Relaxed point defects in HgWO4 (Pca21)

Each is one defect in a periodic cell, named by the atoms that it adds and removes. Nearby atoms may have rearranged, and its site needn't be the most stable one. Unless it was free, the lattice is the bulk crystal's, which may come from another functional.

Na in place of one Hg atom (Hg15NaO64W16, charge +1), loosely relaxed in r2SCAN+rVV10:
96
Lattice="10.9896 0 0 0 0 11.249 5.4948 -10.5851 0" pbc="T T T"
O 3.072 -4.301 0.934
O 8.551 -9.642 0.996
O 13.957 -9.554 1.019
O 5.78 -6.287 0.958
O 8.538 -4.404 0.968
O 11.279 -0.965 0.967
O 5.792 -0.919 1.021
O 10.742 -7.331 1.381
O 10.363 -2.934 2.45
O 4.871 -8.232 2.495
O 10.383 -8.201 2.512
O 7.599 -7.702 2.475
O 4.863 -2.91 2.484
O 2.098 -2.397 2.471
O 7.623 -2.404 2.467
O 13.11 -7.648 2.67
W 3.491 -4.01 2.747
W 8.784 -9.411 2.817
W 14.479 -9.315 2.803
W 6.222 -6.595 2.756
W 8.966 -4.035 2.763
W 11.669 -1.358 2.753
W 6.254 -1.305 2.797
O 12.539 -5.041 2.912
W 11.71 -6.615 3.001
O 4.361 -5.554 3.021
O 7.146 -5.078 3.049
O 9.873 -0.278 3.037
O 7.137 -10.382 3.091
O 12.643 -10.371 3.129
O 9.926 -5.543 3.052
O 4.392 -0.199 3.102
O 3.14 -3.634 4.547
O 14.223 -8.914 4.621
O 8.651 -8.838 4.59
O 5.916 -7.013 4.563
O 8.67 -3.607 4.552
O 5.911 -1.758 4.585
O 11.387 -1.76 4.558
O 11.495 -6.94 4.775
Hg 4.237 -6.628 5.647
Hg 6.97 -3.983 5.646
Hg 12.445 -3.925 5.647
Hg 9.712 -1.352 5.647
Hg 12.518 -9.304 5.678
Hg 6.956 -9.138 5.716
Hg 9.693 -6.603 5.738
Hg 4.215 -1.372 5.656
O 10.741 -9.654 6.595
O 5.206 -9.649 6.629
O 7.931 -6.179 6.598
O 13.508 -6.205 6.636
O 5.221 -4.34 6.639
O 10.698 -4.291 6.617
O 2.463 -0.962 6.604
O 7.987 -0.947 6.629
O 8.865 -8.194 8.004
O 6.069 -7.627 8.025
O 11.623 -7.628 8.068
O 3.404 -2.889 8.128
O 6.142 -2.354 8.117
O 14.353 -8.187 8.156
O 8.899 -2.884 8.167
O 11.631 -2.354 8.165
W 10.25 -9.264 8.381
W 15.754 -9.273 8.422
W 7.471 -6.584 8.443
W 13.012 -6.559 8.411
W 4.78 -3.994 8.433
W 10.269 -3.996 8.425
W 2.034 -1.262 8.415
W 7.516 -1.263 8.43
O 6.634 -10.311 8.702
O 12.121 -10.313 8.698
O 9.358 -5.512 8.727
O 12.118 -5.018 8.677
O 3.862 -0.209 8.701
O 9.365 -0.215 8.742
O 3.861 -5.504 8.766
O 6.61 -5.025 8.768
O 7.789 -7.11 10.122
O 5.105 -8.81 10.204
O 10.544 -8.795 10.151
O 13.246 -6.969 10.248
O 5.087 -3.503 10.227
O 2.351 -1.713 10.222
O 7.803 -1.704 10.238
O 10.582 -3.605 10.256
Na 9.577 -6.162 11.023
Hg 12.24 -9.198 11.226
Hg 6.89 -9.123 11.163
Hg 4.034 -6.66 11.226
Hg 6.81 -3.94 11.234
Hg 12.369 -3.843 11.179
Hg 4.101 -1.341 11.216
Hg 9.536 -1.302 11.226

Na in place of one Hg atom (Hg15NaO64W16, atomic moments summing to 0.9 μB), loosely relaxed in r2SCAN+rVV10:
96
Lattice="10.9896 0 0 0 0 11.249 5.4948 -10.5851 0" pbc="T T T"
O 5.791 -6.282 0.942
O 8.525 -4.361 0.941
O 3.089 -4.305 0.935
O 11.3 -1.001 0.94
O 8.572 -9.637 0.97
O 13.974 -9.544 0.995
O 5.813 -0.936 1.001
O 10.758 -7.336 1.356
O 4.847 -8.181 2.497
O 10.423 -8.223 2.493
O 7.572 -7.747 2.481
O 4.865 -2.874 2.507
O 10.352 -2.917 2.464
O 2.117 -2.424 2.485
O 7.612 -2.43 2.51
O 13.102 -7.658 2.662
W 11.635 -1.4 2.748
W 8.756 -9.411 2.809
W 14.453 -9.3 2.796
W 6.19 -6.615 2.754
W 3.47 -3.976 2.762
W 8.924 -4.021 2.753
W 6.22 -1.304 2.802
W 11.692 -6.611 2.993
O 4.432 -5.492 3.025
O 9.986 -5.507 2.986
O 7.208 -5.135 3.036
O 12.62 -5.076 2.954
O 9.952 -0.209 3.016
O 7.206 -10.456 3.081
O 12.717 -10.409 3.106
O 4.469 -0.152 3.086
O 14.216 -8.919 4.631
O 8.657 -8.831 4.599
O 5.909 -7.006 4.581
O 3.145 -3.629 4.581
O 8.68 -3.649 4.573
O 11.376 -1.754 4.577
O 5.913 -1.721 4.615
O 11.469 -6.951 4.772
Hg 4.216 -6.628 5.635
Hg 6.963 -3.985 5.636
Hg 12.433 -3.923 5.649
Hg 4.193 -1.356 5.638
Hg 9.698 -1.354 5.641
Hg 12.5 -9.3 5.658
Hg 6.948 -9.141 5.69
Hg 9.671 -6.611 5.718
O 5.207 -9.644 6.627
O 10.732 -9.636 6.589
O 7.932 -6.172 6.614
O 13.491 -6.21 6.635
O 5.219 -4.335 6.635
O 10.694 -4.297 6.635
O 2.445 -0.965 6.6
O 7.978 -0.96 6.628
O 8.858 -8.192 8.015
O 6.064 -7.626 8.028
O 11.617 -7.627 8.08
O 3.391 -2.895 8.116
O 6.135 -2.358 8.125
O 14.351 -8.187 8.154
O 8.894 -2.889 8.181
O 11.623 -2.353 8.171
W 10.246 -9.264 8.379
W 15.754 -9.272 8.419
W 13.009 -6.561 8.415
W 4.772 -3.994 8.426
W 10.267 -4 8.439
W 2.029 -1.262 8.411
W 7.512 -1.265 8.43
W 7.466 -6.584 8.45
O 6.632 -10.31 8.698
O 12.116 -10.313 8.685
O 12.119 -5.019 8.687
O 3.859 -0.214 8.683
O 9.361 -0.215 8.731
O 3.859 -5.509 8.753
O 9.356 -5.513 8.754
O 6.601 -5.025 8.77
O 10.541 -8.815 10.149
O 7.777 -7.111 10.128
O 5.107 -8.821 10.202
O 13.251 -6.97 10.248
O 5.061 -3.507 10.222
O 2.357 -1.707 10.215
O 7.801 -1.687 10.238
O 10.593 -3.603 10.264
Na 9.533 -6.163 11.073
Hg 12.233 -9.2 11.241
Hg 6.884 -9.14 11.177
Hg 4.032 -6.653 11.238
Hg 6.778 -3.925 11.242
Hg 12.378 -3.835 11.2
Hg 4.095 -1.325 11.23
Hg 9.538 -1.306 11.231
